Relaxed structures: Pmmn Cu3Al(001) on Fddd TiSi2(010)

2 cells of Cu3Al(001) on 2 of TiSi2(010), with [010] along [101]; the film is strained by +0.1% and −4.6% in the plane and +2.1% along its normal. The learned potential PET-MAD placed the film on the substrate, for up to three pairs of terminations. DFT then relaxed up to 6 Å on each side of the interface, with the rest of the substrate held and the rest of the film rigid, and the same atoms of each slab alone.

The interface (12 Al, 36 Cu, 24 Si and 12 Ti atoms), relaxed in r2SCAN+rVV10:
84
Lattice="-2.3886 4.2541 0 -7.1659 -4.2541 0 0 0 38.4" pbc="T T F"
Si -5.982 2.115 6.909
Si -1.204 2.115 6.909
Ti -9.549 -0.002 7.442
Ti -4.772 -0.002 7.442
Si -5.972 -2.124 8.184
Si -3.583 2.13 8.184
Si -7.164 0 8.588
Si -2.387 0.001 8.588
Ti -3.585 -2.126 9.516
Ti -1.197 2.128 9.516
Si -4.778 0.001 10.199
Si -0.001 0.001 10.199
Si -5.975 -2.128 10.756
Si -3.587 2.126 10.756
Ti -7.166 0.001 11.489
Ti -2.388 0.001 11.489
Si -3.583 -2.127 12.214
Si -1.194 2.127 12.214
Si -4.777 0 12.835
Si 0 0 12.835
Ti -5.972 -2.127 13.564
Ti -3.584 2.128 13.566
Si -7.165 0.001 14.276
Si -2.389 0.001 14.251
Si -3.586 -2.121 14.89
Si -1.192 2.123 14.89
Ti -4.783 0.01 15.613
Ti -2.384 4.246 15.608
Si -5.973 -2.127 16.432
Si -3.584 2.129 16.502
Si -2.389 0.003 16.795
Si -7.166 0.002 16.885
Ti -3.618 -2.058 17.617
Ti -1.163 2.067 17.618
Si -4.786 0.133 18.205
Si -2.385 4.137 18.192
Al -5.968 -2.142 19.339
Cu -7.167 -0.017 19.332
Cu -3.57 2.123 19.278
Al -2.385 -0.011 19.436
Cu -5.886 1.987 20.302
Cu -1.246 2.196 20.312
Cu -7.196 -4.176 20.441
Cu -4.721 -0.158 20.441
Cu -6.599 -1.085 21.72
Cu -7.73 1.062 21.717
Cu -2.979 1.068 21.725
Cu -4.19 3.159 21.728
Cu -4.157 -1.124 22.612
Al -5.351 1.012 22.628
Cu -0.612 1.082 22.605
Al -1.808 3.2 22.632
Al -5.974 -2.139 24.014
Cu -7.167 -0.011 24.046
Al -2.39 -0.011 24.014
Cu -3.586 2.115 24.052
Cu -4.777 -0.017 24.894
Cu -5.973 2.116 24.893
Cu -1.194 2.11 24.894
Cu -2.39 4.243 24.893
Cu -6.57 -1.074 26.307
Cu -7.763 1.047 26.306
Cu -2.987 1.053 26.307
Cu -4.18 3.174 26.306
Cu -4.181 -1.078 27.118
Cu -0.598 1.049 27.118
Al -5.376 1.051 27.12
Al -1.793 3.178 27.12
Al -5.975 -2.143 28.555
Cu -7.167 -0.016 28.582
Al -2.392 -0.016 28.555
Cu -3.584 2.111 28.582
Cu -4.777 -0.017 29.359
Cu -5.973 2.111 29.36
Cu -1.194 2.11 29.359
Cu -2.39 4.238 29.36
Cu -6.564 -1.086 30.857
Cu -7.764 1.049 30.857
Cu -2.981 1.041 30.857
Cu -4.181 3.176 30.857
Cu -4.179 -1.08 31.554
Al -5.374 1.046 31.602
Cu -0.596 1.047 31.554
Al -1.791 3.173 31.602

The strained slab of Pmmn Cu3Al(001) alone (12 Al and 36 Cu atoms), relaxed in r2SCAN+rVV10:
48
Lattice="-2.3886 4.2541 0 -7.1659 -4.2541 0 0 0 25.6" pbc="T T F"
Al -5.971 -2.141 6.75
Cu -7.166 -0.014 6.792
Al -2.389 -0.014 6.751
Cu -3.583 2.113 6.792
Cu -4.779 -0.008 7.473
Cu -5.969 2.107 7.473
Cu -1.196 2.119 7.473
Cu -2.386 4.234 7.473
Cu -6.572 -1.072 8.998
Cu -7.76 1.048 8.998
Cu -2.989 1.055 8.998
Cu -4.177 3.175 8.998
Cu -4.18 -1.076 9.755
Al -5.374 1.051 9.811
Cu -0.597 1.051 9.755
Al -1.791 3.178 9.811
Al -5.972 -2.139 11.243
Al -2.389 -0.011 11.243
Cu -7.166 -0.011 11.277
Cu -3.583 2.116 11.278
Cu -4.777 -0.014 12.098
Cu -5.973 2.119 12.097
Cu -1.194 2.113 12.098
Cu -2.39 4.246 12.097
Cu -6.57 -1.071 13.511
Cu -7.762 1.049 13.51
Cu -2.987 1.056 13.511
Cu -4.179 3.176 13.51
Cu -4.181 -1.076 14.322
Al -5.375 1.053 14.324
Cu -0.598 1.051 14.322
Al -1.792 3.18 14.324
Al -5.974 -2.14 15.759
Cu -7.166 -0.014 15.786
Al -2.392 -0.013 15.759
Cu -3.583 2.113 15.786
Cu -4.777 -0.015 16.563
Cu -5.973 2.114 16.564
Cu -1.194 2.112 16.563
Cu -2.39 4.241 16.564
Cu -6.564 -1.084 18.061
Cu -2.981 1.043 18.061
Cu -7.763 1.051 18.061
Cu -4.181 3.178 18.061
Cu -4.178 -1.078 18.758
Al -5.374 1.049 18.806
Cu -0.596 1.049 18.758
Al -1.791 3.176 18.806

The interface (12 Al, 36 Cu, 24 Si and 12 Ti atoms), relaxed in r2SCAN+rVV10:
84
Lattice="-2.3886 4.2541 0 -7.1659 -4.2541 0 0 0 38.4" pbc="T T F"
Si -5.982 2.115 6.935
Si -1.204 2.115 6.935
Ti -9.549 -0.002 7.469
Ti -4.772 -0.002 7.469
Si -5.972 -2.124 8.211
Si -3.583 2.13 8.211
Si -7.164 0 8.614
Si -2.387 0.001 8.614
Ti -3.585 -2.126 9.542
Ti -1.197 2.128 9.542
Si -4.778 0.001 10.225
Si -0.001 0.001 10.225
Si -5.975 -2.128 10.783
Si -3.587 2.126 10.783
Ti -7.166 0.001 11.516
Ti -2.388 0.001 11.516
Si -3.583 -2.127 12.24
Si -1.194 2.127 12.24
Si -4.777 0 12.862
Si 0 0 12.862
Ti -5.975 -2.126 13.592
Ti -3.585 2.128 13.593
Si -7.169 0.002 14.309
Si -2.385 0.005 14.283
Si -8.354 -2.126 14.922
Si -3.588 -2.125 14.895
Ti -7.164 -4.253 15.641
Ti -4.785 0.004 15.639
Si -5.975 -2.131 16.482
Si -3.573 2.132 16.497
Si -7.178 -0.022 16.932
Si -2.401 -0.003 16.856
Ti -3.595 -2.134 17.584
Ti -1.161 2.063 17.666
Si -4.692 0.039 18.228
Si -2.488 4.073 18.231
Cu -5.98 -1.81 19.222
Cu -3.778 2.164 19.22
Cu -2.408 0.135 19.324
Cu -7.284 0.268 19.359
Cu -1.663 2.818 20.24
Al -3.753 -1.727 20.343
Cu -5.007 0.4 20.447
Al -7.436 -3.412 20.454
Al -6.659 -0.931 21.683
Cu -1.757 -0.881 21.675
Al -2.983 1.229 21.693
Cu -5.378 -3.008 21.766
Cu -9.023 -0.786 22.613
Cu -4.24 -0.814 22.612
Cu -7.844 -2.909 22.735
Cu -5.414 1.325 22.655
Cu -5.976 -1.93 24.036
Cu -7.187 0.187 24.024
Cu -2.418 0.173 24.018
Cu -3.592 2.323 24.016
Al -7.193 -4.044 24.914
Cu -8.386 -1.917 24.892
Al -3.61 -1.917 24.914
Cu -4.803 0.21 24.892
Cu -5.401 -2.981 26.344
Al -6.595 -0.854 26.323
Cu -1.818 -0.854 26.344
Al -3.012 1.273 26.323
Cu -7.793 -2.98 27.146
Cu -8.981 -0.858 27.147
Cu -4.21 -0.853 27.146
Cu -5.398 1.27 27.147
Cu -6.002 -1.915 28.594
Cu -7.19 0.203 28.595
Cu -2.419 0.212 28.594
Cu -3.607 2.33 28.595
Al -7.195 -4.046 29.372
Cu -8.389 -1.92 29.355
Al -3.612 -1.919 29.372
Cu -4.806 0.207 29.355
Cu -5.405 -2.986 30.889
Cu -1.822 -0.86 30.889
Al -6.6 -0.86 30.973
Al -3.017 1.267 30.973
Cu -7.789 -2.993 31.569
Cu -8.994 -0.857 31.568
Cu -4.206 -0.866 31.569
Cu -5.412 1.27 31.568

The strained slab of Pmmn Cu3Al(001) alone (12 Al and 36 Cu atoms), relaxed in r2SCAN+rVV10:
48
Lattice="-2.3886 4.2541 0 -7.1659 -4.2541 0 0 0 25.6" pbc="T T F"
Cu -6.022 -1.905 6.807
Cu -7.203 0.212 6.807
Cu -2.439 0.221 6.807
Cu -3.62 2.338 6.807
Al -7.209 -4.037 7.415
Al -3.626 -1.91 7.416
Cu -8.403 -1.91 7.494
Cu -4.82 0.217 7.494
Cu -5.417 -2.973 9.032
Al -6.611 -0.845 8.992
Cu -1.833 -0.846 9.033
Al -3.028 1.281 8.992
Cu -7.804 -2.975 9.801
Cu -8.999 -0.843 9.801
Cu -4.222 -0.848 9.801
Cu -5.417 1.285 9.801
Cu -6.011 -1.909 11.251
Cu -7.209 0.22 11.251
Cu -2.428 0.219 11.251
Cu -3.626 2.347 11.251
Al -7.207 -4.035 12.096
Cu -8.4 -1.907 12.074
Al -3.624 -1.907 12.096
Cu -4.817 0.22 12.074
Cu -5.415 -2.971 13.526
Al -6.609 -0.845 13.505
Cu -1.832 -0.844 13.526
Al -3.026 1.283 13.505
Cu -7.807 -2.97 14.328
Cu -8.995 -0.848 14.329
Cu -4.224 -0.843 14.328
Cu -5.412 1.279 14.329
Cu -6.016 -1.905 15.776
Cu -7.204 0.213 15.777
Cu -2.433 0.222 15.776
Cu -3.622 2.34 15.777
Cu -8.403 -1.91 16.537
Cu -4.82 0.217 16.537
Al -7.209 -4.036 16.553
Al -3.626 -1.909 16.553
Cu -5.419 -2.977 18.071
Cu -1.836 -0.85 18.071
Al -6.614 -0.85 18.154
Al -3.031 1.277 18.154
Cu -9.008 -0.847 18.75
Cu -5.426 1.28 18.75
Cu -7.803 -2.983 18.751
Cu -4.22 -0.856 18.751
